Relaxed structures: In0.5Al0.5As/In0.5Al0.5As0.625Sb0.375 on In0.5Al0.5As0.625Sb0.375(001)

Each layer is strained to the substrate's lattice, and an alloy is one quasirandom cell.

Bulk In0.5Al0.5As, strained in its (001) plane (In0.5Al0.5As), relaxed in r2SCAN+rVV10:
{"group": "C2", "cell": {"a": 12.104, "b": 12.104, "c": 11.336, "beta": 90.0}, "sites": [["Al", "4c", 0.1212, 0.6249, 0.8702], ["Al", "4c", 0.1214, 0.6251, 0.3798], ["Al", "4c", 0.1249, 0.8713, 0.6212], ["Al", "4c", 0.125, 0.3788, 0.6194], ["As", "2a", 0, 0.2498, 0], ["As", "2a", 0, 0.7367, 0], ["As", "2b", 0, 0.2624, 0.5], ["As", "2b", 0, 0.7499, 0.5], ["As", "4c", 0.0064, 0.9939, 0.7397], ["As", "4c", 0.0065, 0.5067, 0.7395], ["As", "4c", 0.2372, 0.7505, 0.7498], ["As", "4c", 0.2435, 0.4934, 0.4901], ["As", "4c", 0.2437, 0.5061, 0.9897], ["As", "4c", 0.2499, 0.2501, 0.7295], ["In", "4c", 0.1249, 0.3793, 0.1296], ["In", "4c", 0.1249, 0.8707, 0.1301], ["In", "4c", 0.1293, 0.125, 0.3797], ["In", "4c", 0.1295, 0.125, 0.8703]]}

Bulk In0.5Al0.5As0.625Sb0.375, strained in its (001) plane (8 Al, 10 As, 8 In and 6 Sb atoms), relaxed in r2SCAN+rVV10:
32
Lattice="8.5588 0 0 0 8.5588 0 0 0 12.0598" pbc="T T T"
Al 4.227 4.3 0.569
In 4.288 8.524 0.671
In 0.068 4.316 0.783
In 8.532 8.509 0.904
As 2.325 4.282 2.141
Sb 6.26 4.38 2.257
As 2.209 8.557 2.257
As 6.33 8.46 2.374
In 2.291 2.156 3.733
In 2.287 6.404 3.74
Al 6.252 6.492 3.847
In 6.286 2.088 3.855
Sb 8.493 6.356 5.259
Sb 0.049 2.205 5.381
As 4.346 6.453 5.401
As 4.241 2.116 5.502
Al 4.226 4.308 6.713
Al 4.278 8.537 6.815
Al 0.103 4.325 6.917
In 8.541 8.518 7.011
As 2.227 4.393 8.197
Sb 6.372 4.277 8.287
As 2.308 8.453 8.287
As 6.23 8.554 8.38
In 2.261 2.152 9.68
Al 2.295 6.414 9.668
Al 6.258 2.061 9.771
Al 6.263 6.49 9.77
Sb 0.028 6.459 11.086
Sb 8.475 2.092 11.207
As 4.246 6.338 11.195
As 4.345 2.209 11.297

A superlattice of the two layers (22 Al, 39 As, 26 In and 9 Sb atoms), relaxed in r2SCAN:
96
Lattice="8.5588 0 0 0 8.5588 0 0 0 35.093" pbc="T T T"
Al 4.322 4.312 0.649
Al 4.299 8.536 0.692
Al 8.535 4.324 0.787
In 0.002 8.516 0.802
As 2.181 4.308 1.958
As 6.391 4.38 2.07
As 2.291 8.547 2.111
As 6.286 8.467 2.175
In 2.208 2.192 3.541
Al 6.373 6.393 3.533
In 6.37 2.175 3.561
In 2.209 6.381 3.58
As 8.45 6.417 4.876
As 0.013 2.141 4.99
As 4.416 6.303 5.04
As 4.283 2.249 5.153
Al 4.319 4.311 6.494
In 8.519 4.315 6.462
In 4.319 8.522 6.494
In 8.52 8.522 6.461
As 2.242 4.396 7.833
As 2.132 8.452 7.947
As 6.314 4.28 7.953
As 6.428 0.002 8.068
In 2.176 2.177 9.294
Al 6.39 2.174 9.304
Al 2.171 6.388 9.283
Al 6.391 6.387 9.294
As 0 6.301 10.531
As 8.45 2.248 10.647
As 4.281 6.415 10.648
As 4.396 2.141 10.762
Al 4.306 4.309 12.012
Al 8.526 4.311 11.991
Al 4.316 8.524 12.011
In 8.508 8.519 11.988
As 2.128 4.271 13.242
As 2.235 0.007 13.312
As 6.423 4.397 13.35
As 6.307 8.446 13.471
In 2.152 2.152 14.818
In 6.397 2.181 14.816
In 2.149 6.405 14.787
Al 6.39 6.381 14.839
As 8.464 6.426 16.197
As 8.55 2.115 16.315
As 4.354 6.313 16.253
As 4.276 2.226 16.363
Al 4.214 4.301 17.678
In 4.317 8.517 17.737
In 0.048 4.307 17.76
In 8.5 8.511 17.82
As 2.276 4.303 19.17
As 2.166 8.542 19.221
Sb 6.28 4.362 19.297
As 6.367 8.473 19.397
In 2.26 2.141 20.706
In 2.257 6.424 20.75
Al 6.266 6.496 20.847
In 6.301 2.082 20.888
Sb 8.482 6.358 22.277
Sb 0.057 2.2 22.399
As 4.341 6.458 22.377
As 4.218 2.11 22.475
Al 4.218 4.307 23.683
Al 4.273 8.538 23.792
Al 0.102 4.324 23.914
In 8.538 8.515 24.016
As 2.23 4.394 25.172
Sb 6.363 4.276 25.261
As 2.311 8.452 25.265
As 6.221 8.555 25.356
In 2.258 2.152 26.645
Al 2.295 6.414 26.631
Al 6.255 2.059 26.738
Al 6.26 6.491 26.738
Sb 0.032 6.461 28.043
As 4.241 6.34 28.149
Sb 8.475 2.088 28.167
As 4.342 2.206 28.251
Al 4.229 4.299 29.563
In 4.273 8.524 29.679
In 0.073 4.316 29.791
In 8.55 8.506 29.924
As 2.337 4.273 31.13
Sb 6.255 4.391 31.239
As 2.219 0.01 31.297
As 6.326 8.449 31.352
In 2.314 6.379 32.731
In 6.28 2.084 32.798
In 2.315 2.186 32.766
Al 6.251 6.496 32.832
Sb 8.502 6.333 34.203
Sb 0.017 2.227 34.328
As 4.359 6.439 34.401
As 4.297 2.132 34.507
